Relaxed surfaces of MoO3 (Pnma)

Miller indices refer to the conventional cell with roughly a = 6.4 Å, b = 3.7 Å, c = 8.4 Å. A slab's termination, or an adsorbate's site, needn't be the most stable one. Unless it was free, the lattice is the bulk crystal's, which may come from another functional.

A (101) slab (12 Mo and 36 O atoms), relaxed in r2SCAN+rVV10:
48
Lattice="3.6879 0 0 0 10.4742 0 0 0 30.6655" pbc="T T F"
O 2.766 0.62 7.444
O 2.766 4.296 8.152
O 2.766 8.71 8.639
Mo 2.766 10.367 8.954
O 0.922 0.142 9.593
O 2.766 2.232 9.802
Mo 2.766 3.939 9.78
O 0.922 4.464 10.206
O 2.766 6.158 10.447
Mo 0.922 6.518 11.027
O 0.922 8.227 11.071
O 2.766 10.214 11.288
Mo 0.922 0.056 11.819
O 0.922 1.727 11.881
O 2.766 3.934 12.229
O 0.922 6.045 12.622
O 2.766 7.887 13.261
O 0.922 10.063 13.485
O 2.766 1.802 13.836
Mo 2.766 3.475 13.889
O 0.922 3.732 14.46
O 2.766 5.669 14.724
Mo 2.766 7.384 14.863
O 0.922 7.839 15.275
O 2.766 9.637 15.391
Mo 0.922 10.091 15.802
O 0.922 1.332 15.942
O 2.766 3.269 16.205
Mo 0.922 3.526 16.776
O 0.922 5.2 16.83
O 2.766 7.412 17.18
O 0.922 9.589 17.404
O 2.766 0.957 18.044
O 0.922 3.067 18.436
O 2.766 5.274 18.785
Mo 2.766 6.945 18.847
O 0.922 7.262 19.378
Mo 2.766 0.483 19.639
O 2.766 9.248 19.595
O 0.922 0.843 20.219
O 2.766 2.537 20.459
Mo 0.922 3.063 20.885
O 0.922 4.769 20.864
O 2.766 6.859 21.073
Mo 0.922 7.108 21.712
O 0.922 8.766 22.027
O 0.922 2.705 22.513
O 0.922 6.382 23.221

A (102) slab (12 Mo and 36 O atoms), relaxed in r2SCAN+rVV10:
48
Lattice="3.6879 0 0 0 14.8226 0 0 0 24.968" pbc="T T F"
O 2.766 13.165 7.259
O 2.766 9.524 7.743
O 0.922 6.638 7.775
O 2.766 4.746 8.333
O 0.922 2.938 8.441
O 2.766 0.844 8.707
Mo 0.922 5.218 8.656
Mo 2.766 13.369 8.918
Mo 0.922 1.362 9.139
O 0.922 14.017 9.109
Mo 2.766 9.366 9.411
O 2.766 11.769 9.499
O 2.766 7.707 9.698
O 0.922 9.808 9.934
O 0.922 5.663 10.327
O 0.922 1.56 10.785
O 2.766 3.452 10.812
O 2.766 14.205 11.128
O 0.922 11.987 11.604
O 2.766 9.945 11.703
O 0.922 8.043 12.06
Mo 0.922 10.388 12.101
O 2.766 5.809 12.258
Mo 2.766 3.5 12.497
Mo 0.922 6.375 12.471
O 0.922 4.067 12.71
O 2.766 1.832 12.908
Mo 2.766 14.31 12.867
O 0.922 14.752 13.265
O 2.766 12.711 13.364
O 0.922 10.492 13.84
O 0.922 6.423 14.156
O 2.766 8.315 14.183
O 2.766 4.212 14.641
O 2.766 0.068 15.034
O 0.922 2.169 15.27
O 0.922 12.929 15.469
Mo 0.922 0.51 15.557
Mo 2.766 8.513 15.829
O 2.766 10.68 15.859
Mo 0.922 11.329 16.05
Mo 2.766 4.657 16.312
O 0.922 9.031 16.261
O 2.766 6.938 16.527
O 0.922 5.13 16.635
O 0.922 0.351 17.225
O 2.766 3.237 17.193
O 0.922 11.532 17.709

A (100) slab (8 Mo and 24 O atoms), relaxed in r2SCAN+rVV10 with the first 16 atoms held:
32
Lattice="3.6879 0 0 0 8.5464 0 0 0 28.2552" pbc="T T F"
Mo 2.766 3.468 11.423
O 0.922 0.535 11.78
O 0.922 6.422 11.882
O 0.922 3.586 12.036
O 2.766 4.96 13.192
O 2.766 2.125 13.345
O 2.766 8.011 13.447
Mo 0.922 5.079 13.804
Mo 2.766 0.805 14.451
O 0.922 3.738 14.808
O 0.922 6.398 14.91
O 0.922 0.687 15.063
O 2.766 7.859 16.22
O 2.766 2.148 16.373
O 2.766 4.809 16.475
Mo 0.922 7.741 16.832
O 2.766 8.156 7.04
O 2.766 2.195 7.616
Mo 2.766 0.679 8.327
O 0.922 0.406 8.986
O 2.766 7.686 10.13
O 2.766 4.718 10.302
O 2.766 2.072 10.427
Mo 0.922 7.755 10.788
Mo 2.766 3.482 17.467
O 0.922 6.345 17.828
O 0.922 0.445 17.953
O 0.922 3.413 18.126
O 2.766 4.679 19.27
Mo 0.922 4.952 19.928
O 0.922 6.468 20.64
O 0.922 3.883 21.216

A (201) slab (16 Mo and 48 O atoms), relaxed in r2SCAN+rVV10 with the first 37 atoms held:
64
Lattice="3.6879 0 0 0 18.1337 0 0 0 29.6895" pbc="T T F"
Mo 2.766 10.44 11.626
O 2.766 5.88 11.906
O 0.922 1.237 12.053
O 0.922 10.533 12.243
O 2.766 14.889 12.198
Mo 0.922 6.196 12.444
O 2.766 3.258 12.998
O 0.922 7.808 13.046
O 2.766 12.347 12.99
O 0.922 16.898 13.038
Mo 2.766 13.96 13.591
O 0.922 5.267 13.838
O 2.766 9.623 13.792
O 2.766 0.785 13.982
O 0.922 14.276 14.129
Mo 0.922 9.716 14.409
Mo 2.766 2.384 14.48
O 2.766 15.958 14.76
O 0.922 11.315 14.907
O 0.922 2.477 15.097
O 2.766 6.833 15.051
Mo 0.922 16.274 15.298
O 2.766 4.291 15.844
O 0.922 8.842 15.892
O 2.766 13.336 15.852
O 0.922 17.886 15.899
Mo 2.766 5.904 16.445
O 2.766 1.567 16.646
O 0.922 15.345 16.692
O 2.766 10.862 16.836
O 0.922 6.22 16.983
Mo 0.922 1.66 17.263
Mo 2.766 12.462 17.334
O 2.766 7.902 17.614
O 0.922 3.259 17.761
O 2.766 16.911 17.905
O 0.922 12.555 17.951
O 2.766 1.294 7.558
O 2.766 16.798 7.894
Mo 2.766 0.107 8.739
O 2.766 4.671 9.165
O 0.922 0.111 9.45
O 2.766 2.249 10.229
O 2.766 11.466 10.3
Mo 2.766 3.903 10.647
O 2.766 8.871 10.969
O 2.766 17.511 10.96
O 0.922 4.329 11.174
Mo 0.922 17.786 11.566
Mo 0.922 8.264 18.177
O 0.922 0.759 18.714
O 0.922 9.874 18.725
O 2.766 14.381 18.715
Mo 2.766 15.998 19.293
O 2.766 11.755 19.488
O 0.922 7.377 19.595
O 0.922 16.173 19.932
Mo 0.922 11.829 20.168
O 2.766 17.707 20.634
O 0.922 13.348 20.908
Mo 0.922 0.018 21.189
O 0.922 1.683 21.378
O 0.922 10.731 21.434
O 0.922 17.55 22.749

A (310) slab (24 Mo and 72 O atoms), relaxed in r2SCAN+rVV10:
96
Lattice="8.5464 0 0 0 12.6123 0 0 0 29.2319" pbc="T T F"
O 0.668 1.453 7.332
O 7.447 12.07 7.354
O 3.774 8.812 8.156
Mo 8.201 0.583 8.344
O 5.534 6.821 8.38
O 7.63 4.555 8.741
O 7.098 1.873 9.146
Mo 4.723 7.992 9.265
O 0.893 12.563 9.719
Mo 6.968 3.585 9.94
O 4.078 11.477 9.925
O 5.353 4.041 10.024
O 6.705 11.921 9.997
O 5.745 9.308 10.152
O 3.485 7.496 10.675
O 0.472 6.93 10.847
Mo 5.461 11.079 10.786
O 6.371 6.71 11.002
Mo 0.964 0.377 11.49
O 7.98 4.369 11.464
O 0.889 2.226 11.635
O 3.807 2.033 11.684
O 6.452 2.124 11.767
Mo 7.803 6.296 11.813
O 8.111 12.383 12.191
O 2.324 12.236 12.264
O 5.072 12.265 12.348
Mo 3.493 8.138 12.391
O 3.669 9.994 12.432
Mo 5.091 1.544 12.644
O 0.61 9.859 12.565
O 6.509 10.019 12.57
Mo 0.681 3.471 13.103
O 4.906 7.566 13.1
O 2.126 7.518 13.248
O 7.878 7.569 13.3
O 3.734 5.162 13.387
O 0.641 5.368 13.414
O 6.398 5.263 13.461
Mo 7.842 9.485 13.534
Mo 3.575 11.388 13.852
O 7.927 2.896 13.984
O 2.059 2.957 13.988
O 4.95 2.843 14.091
O 3.695 0.689 14.275
O 6.532 0.625 14.424
Mo 5.038 4.763 14.371
O 0.652 0.585 14.494
O 4.925 10.901 14.738
O 2.259 10.862 14.808
Mo 0.765 6.723 14.86
O 7.969 10.798 14.957
O 0.677 8.644 15.141
O 6.332 8.529 15.244
O 3.654 8.59 15.247
Mo 7.849 0.099 15.38
Mo 3.568 2.002 15.698
O 4.914 6.118 15.818
O 2.125 6.224 15.771
O 8.007 6.325 15.845
O 3.605 3.917 15.932
O 6.399 3.968 15.984
O 0.633 3.921 16.132
Mo 4.955 8.016 16.129
Mo 0.818 9.943 16.588
O 2.236 1.468 16.662
O 4.883 1.628 16.667
O 7.943 1.492 16.8
Mo 7.766 3.348 16.84
O 0.799 11.834 16.884
O 3.838 11.716 17.041
O 6.597 11.862 16.968
Mo 3.53 5.19 17.419
O 2.179 9.362 17.465
O 8.08 9.453 17.548
O 5.162 9.26 17.597
Mo 5.237 11.109 17.742
O 3.707 7.117 17.768
O 2.097 4.777 18.23
Mo 1.188 0.407 18.446
O 4.745 4.556 18.385
O 7.758 3.991 18.556
O 1.472 2.179 19.08
O 1.08 7.446 19.208
O 2.431 12.178 19.235
O 8.351 0.01 19.307
Mo 2.695 7.901 19.292
O 5.166 11.535 19.513
Mo 0.45 3.494 19.967
O 2.825 9.614 20.086
O 3.357 6.931 20.491
O 1.261 4.666 20.851
Mo 3.928 10.903 20.888
O 8.047 2.675 21.076
O 4.941 10.033 21.9
O 3.173 12.029 21.878
